Relaxed surfaces of Sr11Ta3O18 (P-3)

Miller indices refer to the conventional cell with roughly a = 9.8 Å, c = 11.8 Å. A slab's termination, or an adsorbate's site, needn't be the most stable one. Unless it was free, the lattice is the bulk crystal's, which may come from another functional.

A (10-10) slab (36 O, 22 Sr and 6 Ta atoms, net moment 1.8 μB), relaxed in RPBE with the first 30 atoms held:
64
Lattice="10.0535 0 0 0 12.0347 0 0 0 23.9262" pbc="T T F"
O 4.451 4.852 10.346
O 1.104 2.89 10.362
O 9.042 8.872 10.391
O 5.658 10.87 10.364
O 3.958 1.165 10.617
O 9.449 5.189 10.621
O 6.139 7.183 10.656
O 0.568 11.169 10.675
O 6.727 1.165 11.71
O 3.339 7.183 11.653
Sr 1.754 5.023 11.754
Sr 1.695 0.988 11.928
Sr 1.477 9.046 11.904
Ta 5.027 0 11.963
Sr 5.027 3.002 11.963
Sr 8.577 2.989 12.022
Ta 5.027 6.017 11.963
Sr 5.027 9.032 11.963
Sr 8.358 11.047 11.998
Sr 8.3 7.012 12.172
O 3.327 10.87 12.216
O 6.715 4.852 12.273
O 9.485 0.866 13.251
O 3.914 4.852 13.27
O 0.604 6.846 13.305
O 6.096 10.87 13.309
O 1.012 3.163 13.535
O 4.396 1.165 13.562
O 5.602 7.183 13.58
O 8.949 9.144 13.565
O 8.982 4.99 7.85
O 1.233 11.318 7.899
O 5.478 2.704 8.18
O 4.651 8.768 8.19
Sr 9.976 7.123 8.571
Sr 6.69 4.56 8.706
Sr 3.411 10.626 8.716
O 8.4 11.071 8.65
O 1.59 5.089 8.762
Sr 3.284 2.966 8.885
Sr 6.853 9.103 8.935
Sr 6.876 0.975 9.048
Sr 3.45 7.019 9.049
Ta 0.096 10.4 9.032
Ta 9.945 4.043 9.223
O 1.562 8.836 9.212
O 8.425 2.83 9.497
O 1.629 9.205 14.429
O 8.492 3.199 14.715
Ta 0.108 7.992 14.703
Ta 9.957 1.635 14.895
Sr 6.604 5.016 14.877
Sr 3.178 11.059 14.878
Sr 3.2 2.931 14.991
Sr 6.769 9.069 15.042
Sr 6.643 1.409 15.21
O 8.464 6.946 15.164
Sr 3.364 7.475 15.22
O 1.653 0.963 15.276
Sr 0.077 4.911 15.355
O 5.403 3.267 15.736
O 4.575 9.331 15.746
O 8.821 0.716 16.027
O 1.071 7.045 16.077

A (10-10) slab with C added as an adsorbate (1 C, 36 O, 22 Sr and 6 Ta atoms, net moment 1 μB), relaxed in RPBE with the first 39 atoms held:
65
Lattice="10.0535 0 0 0 12.0347 0 0 0 23.9262" pbc="T T F"
O 8.982 4.99 6.6
O 1.233 11.318 6.649
O 5.478 2.704 6.93
O 4.651 8.768 6.94
Sr 9.976 7.123 7.321
O 8.4 11.071 7.4
Sr 6.69 4.56 7.456
O 1.59 5.089 7.512
Sr 3.411 10.626 7.466
Sr 3.284 2.966 7.635
Sr 6.853 9.103 7.685
Sr 6.876 0.975 7.798
Sr 3.45 7.019 7.799
Ta 0.096 10.4 7.782
Ta 9.945 4.043 7.973
O 1.562 8.836 7.962
O 8.425 2.83 8.247
O 1.104 2.89 9.112
O 4.451 4.852 9.096
O 9.042 8.872 9.141
O 5.658 10.87 9.114
O 3.958 1.165 9.367
O 9.449 5.189 9.371
O 6.139 7.183 9.406
O 0.568 11.169 9.425
O 3.339 7.183 10.403
O 6.727 1.165 10.46
Sr 1.754 5.023 10.504
Ta 5.027 0 10.713
Sr 1.695 0.988 10.678
Sr 5.027 3.002 10.713
Ta 5.027 6.017 10.713
Sr 1.477 9.046 10.654
Sr 5.027 9.032 10.713
Sr 8.358 11.047 10.748
Sr 8.577 2.989 10.772
Sr 8.3 7.012 10.922
O 6.715 4.852 11.023
O 3.327 10.87 10.966
O 9.664 0.662 11.828
O 6.099 10.878 11.905
O 4.082 4.871 11.995
O 1.377 3.354 12.14
O 0.236 6.428 12.179
O 5.658 7.189 12.24
O 9.22 9.007 12.205
O 4.347 1.114 12.256
O 1.789 9.02 13.198
O 8.251 3.866 13.445
Ta 0.223 7.816 13.524
Sr 3.128 10.995 13.612
Ta 9.648 0.927 13.723
Sr 3.087 2.679 13.7
Sr 6.226 5.019 13.668
C 8.612 2.601 13.773
Sr 0.378 4.59 13.946
Sr 3.603 7.588 14.024
Sr 7.159 9.497 13.988
Sr 6.354 1.151 14.121
O 1.474 0.78 14.222
O 8.365 11.7 14.383
O 5.22 3.152 14.539
O 4.767 9.549 14.497
O 1.415 6.703 14.626
O 8.722 7.661 14.577

A (10-10) slab with C added as an adsorbate (1 C, 36 O, 22 Sr and 6 Ta atoms, net moment 1.9 μB), relaxed in RPBE with the first 39 atoms held:
65
Lattice="10.0535 0 0 0 12.0347 0 0 0 23.9262" pbc="T T F"
O 8.982 4.99 6.6
O 1.233 11.318 6.649
O 5.478 2.704 6.93
O 4.651 8.768 6.94
Sr 9.976 7.123 7.321
O 8.4 11.071 7.4
Sr 6.69 4.56 7.456
O 1.59 5.089 7.512
Sr 3.411 10.626 7.466
Sr 3.284 2.966 7.635
Sr 6.853 9.103 7.685
Sr 6.876 0.975 7.798
Sr 3.45 7.019 7.799
Ta 0.096 10.4 7.782
Ta 9.945 4.043 7.973
O 1.562 8.836 7.962
O 8.425 2.83 8.247
O 1.104 2.89 9.112
O 4.451 4.852 9.096
O 9.042 8.872 9.141
O 5.658 10.87 9.114
O 3.958 1.165 9.367
O 9.449 5.189 9.371
O 6.139 7.183 9.406
O 0.568 11.169 9.425
O 3.339 7.183 10.403
O 6.727 1.165 10.46
Sr 1.754 5.023 10.504
Ta 5.027 0 10.713
Sr 1.695 0.988 10.678
Sr 5.027 3.002 10.713
Ta 5.027 6.017 10.713
Sr 1.477 9.046 10.654
Sr 5.027 9.032 10.713
Sr 8.358 11.047 10.748
Sr 8.577 2.989 10.772
Sr 8.3 7.012 10.922
O 6.715 4.852 11.023
O 3.327 10.87 10.966
O 3.982 4.867 11.927
O 0.509 6.814 11.886
O 6.138 10.894 11.97
O 9.291 0.945 12.192
O 4.336 1.09 12.186
O 1.344 3.065 12.185
O 5.708 7.192 12.238
O 8.91 9.106 12.494
O 1.605 9.109 13.2
O 8.927 3.64 13.319
Ta 0.127 7.835 13.416
Sr 6.915 1.047 13.479
Ta 0.237 2.103 13.47
Sr 6.778 4.965 13.532
Sr 3.113 11.033 13.618
Sr 3.481 2.998 13.797
Sr 6.781 8.88 13.844
O 5.781 2.936 13.866
O 1.757 1.125 14.098
Sr 3.411 7.412 14.071
O 8.513 6.924 14.154
O 4.579 9.377 14.431
O 1.134 6.931 14.81
O 8.92 1.35 15.163
Sr 9.855 5.039 15.3
C 9.447 2.445 15.547

A (10-10) slab with C added as an adsorbate (1 C, 36 O, 22 Sr and 6 Ta atoms, net moment 0.2 μB), relaxed in RPBE with the first 39 atoms held:
65
Lattice="10.0535 0 0 0 12.0347 0 0 0 23.9262" pbc="T T F"
O 8.982 4.99 6.6
O 1.233 11.318 6.649
O 5.478 2.704 6.93
O 4.651 8.768 6.94
Sr 9.976 7.123 7.321
O 8.4 11.071 7.4
Sr 6.69 4.56 7.456
O 1.59 5.089 7.512
Sr 3.411 10.626 7.466
Sr 3.284 2.966 7.635
Sr 6.853 9.103 7.685
Sr 6.876 0.975 7.798
Sr 3.45 7.019 7.799
Ta 0.096 10.4 7.782
Ta 9.945 4.043 7.973
O 1.562 8.836 7.962
O 8.425 2.83 8.247
O 1.104 2.89 9.112
O 4.451 4.852 9.096
O 9.042 8.872 9.141
O 5.658 10.87 9.114
O 3.958 1.165 9.367
O 9.449 5.189 9.371
O 6.139 7.183 9.406
O 0.568 11.169 9.425
O 3.339 7.183 10.403
O 6.727 1.165 10.46
Sr 1.754 5.023 10.504
Ta 5.027 0 10.713
Sr 1.695 0.988 10.678
Sr 5.027 3.002 10.713
Ta 5.027 6.017 10.713
Sr 1.477 9.046 10.654
Sr 5.027 9.032 10.713
Sr 8.358 11.047 10.748
Sr 8.577 2.989 10.772
Sr 8.3 7.012 10.922
O 6.715 4.852 11.023
O 3.327 10.87 10.966
O 0.585 6.936 11.704
O 9.597 0.763 11.865
O 3.996 4.805 11.94
O 6.086 10.926 11.949
O 4.281 1.161 12.265
O 0.999 3.443 12.328
O 5.547 7.162 12.272
O 8.942 9.059 12.417
O 1.631 9.124 13.297
O 8.626 6.256 13.375
Ta 0.161 7.809 13.388
Sr 3.095 2.979 13.593
Sr 3.037 11.064 13.624
Ta 9.613 1.079 13.715
Sr 6.396 5.165 13.688
O 8.53 2.632 13.925
Sr 6.29 1.255 14.012
Sr 3.496 7.616 13.965
Sr 7.023 9.47 14.046
Sr 0.066 4.587 14.221
O 1.346 1.011 14.343
O 8.429 11.851 14.401
O 5.27 3.234 14.457
O 1.307 6.619 14.478
C 8.347 7.114 14.519
O 4.63 9.617 14.457

A (10-10) slab (36 O, 22 Sr and 6 Ta atoms, net moment 1.9 μB), relaxed in RPBE with the first 39 atoms held:
64
Lattice="10.0535 0 0 0 12.0347 0 0 0 23.9262" pbc="T T F"
O 8.982 4.99 6.6
O 1.233 11.318 6.649
O 5.478 2.704 6.93
O 4.651 8.768 6.94
Sr 9.976 7.123 7.321
O 8.4 11.071 7.4
Sr 6.69 4.56 7.456
O 1.59 5.089 7.512
Sr 3.411 10.626 7.466
Sr 3.284 2.966 7.635
Sr 6.853 9.103 7.685
Sr 6.876 0.975 7.798
Sr 3.45 7.019 7.799
Ta 0.096 10.4 7.782
Ta 9.945 4.043 7.973
O 1.562 8.836 7.962
O 8.425 2.83 8.247
O 1.104 2.89 9.112
O 4.451 4.852 9.096
O 9.042 8.872 9.141
O 5.658 10.87 9.114
O 3.958 1.165 9.367
O 9.449 5.189 9.371
O 6.139 7.183 9.406
O 0.568 11.169 9.425
O 3.339 7.183 10.403
O 6.727 1.165 10.46
Sr 1.754 5.023 10.504
Ta 5.027 0 10.713
Sr 1.695 0.988 10.678
Sr 5.027 3.002 10.713
Ta 5.027 6.017 10.713
Sr 1.477 9.046 10.654
Sr 5.027 9.032 10.713
Sr 8.358 11.047 10.748
Sr 8.577 2.989 10.772
Sr 8.3 7.012 10.922
O 6.715 4.852 11.023
O 3.327 10.87 10.966
O 9.545 0.904 11.745
O 0.535 6.804 11.827
O 3.984 4.864 11.949
O 6.087 10.853 11.964
O 4.384 1.144 12.239
O 5.662 7.183 12.262
O 0.981 3.364 12.443
O 8.998 9.117 12.452
O 1.695 9.031 13.168
O 8.387 3 13.439
Ta 0.159 7.806 13.37
Ta 9.861 1.488 13.535
Sr 6.585 4.962 13.569
Sr 3.147 10.961 13.578
Sr 3.105 2.884 13.73
O 1.592 0.851 13.818
Sr 6.844 9.084 13.798
Sr 6.531 1.352 13.931
O 8.518 6.801 13.888
Sr 3.449 7.4 13.909
Sr 10.042 4.711 14.271
O 8.729 0.383 14.482
O 5.325 3.252 14.452
O 4.626 9.303 14.453
O 1.185 6.78 14.66
